Relaxed structures: Im-3m Li(100) on P4/mmm FeNi(001)

1 cell of Li(100) on 2 of FeNi(001), with [010] along [110]; the film is strained by +1.7% and +1.7% in the plane and −2.4% along its normal. The learned potential PET-MAD placed the film on the substrate, for up to three pairs of terminations. DFT then relaxed up to 6 Å on each side of the interface, with the rest of the substrate held and the rest of the film rigid, and the same atoms of each slab alone.

The interface (8 Fe, 7 Li and 8 Ni atoms), relaxed in r2SCAN+rVV10:
23
Lattice="2.4979 2.4979 0 -2.4979 2.4979 0 0 0 36" pbc="T T F"
Fe -1.249 1.249 6.555
Fe 1.249 1.249 6.555
Ni 0 0 8.323
Ni 0 2.498 8.323
Fe -1.249 1.249 10.091
Fe 1.249 1.249 10.091
Ni 0 0 11.859
Ni 0 2.498 11.859
Fe -1.249 1.249 13.627
Fe 1.249 1.249 13.627
Ni -0.001 0 15.4
Ni -0.001 2.498 15.399
Fe 1.247 1.25 17.155
Fe 1.247 3.748 17.155
Ni -0.003 2.5 18.897
Ni 2.495 2.499 18.876
Li 1.243 1.252 20.729
Li 1.246 3.748 20.723
Li -0.017 2.518 23.036
Li -0.018 0.022 24.48
Li -0.021 2.522 26.126
Li -0.021 0.029 27.747
Li -0.025 2.528 29.55

The slab of P4/mmm FeNi(001) alone (8 Fe and 8 Ni atoms), relaxed in r2SCAN+rVV10:
16
Lattice="2.4979 2.4979 0 -2.4979 2.4979 0 0 0 25.6" pbc="T T F"
Fe -1.249 1.249 6.613
Fe 1.249 1.249 6.613
Ni 0 0 8.38
Ni 0 2.498 8.38
Fe -1.249 1.249 10.148
Fe 1.249 1.249 10.148
Ni 0 0 11.916
Ni 0 2.498 11.916
Fe -1.249 1.249 13.684
Fe 1.249 1.249 13.684
Ni 0 0 15.452
Ni 0 2.498 15.452
Fe -1.249 1.249 17.235
Fe 1.249 1.249 17.235
Ni 0 0 18.929
Ni 0 2.498 18.929

The strained slab of Im-3m Li(100) alone (7 Li atoms), relaxed in r2SCAN+rVV10:
7
Lattice="2.4979 2.4979 0 -2.4979 2.4979 0 0 0 24" pbc="T T F"
Li -0.014 2.518 6.82
Li -0.014 0.02 8.655
Li -0.013 2.518 10.372
Li -0.013 0.02 11.998
Li -0.016 2.52 13.644
Li -0.017 0.027 15.265
Li -0.02 2.527 17.067

The interface (8 Fe, 7 Li and 8 Ni atoms), relaxed in r2SCAN+rVV10:
23
Lattice="2.4979 2.4979 0 -2.4979 2.4979 0 0 0 38.4" pbc="T T F"
Ni 0 0 7.372
Ni 0 2.498 7.372
Fe -1.249 1.249 9.14
Fe 1.249 1.249 9.14
Ni 0 0 10.908
Ni 0 2.498 10.908
Fe -1.249 1.249 12.676
Fe 1.249 1.249 12.676
Ni 0 0 14.443
Ni 0 2.498 14.443
Fe 1.248 1.249 16.215
Fe 1.248 3.747 16.214
Ni -0.002 2.497 17.991
Ni 2.496 2.497 17.987
Fe 1.247 1.249 19.742
Fe 1.247 3.745 19.741
Li -2.496 2.498 21.711
Li -0.016 2.492 22.146
Li 2.33 2.438 24.385
Li -0.173 2.434 25.963
Li 2.323 2.436 27.609
Li -0.176 2.441 29.23
Li 2.318 2.442 31.033
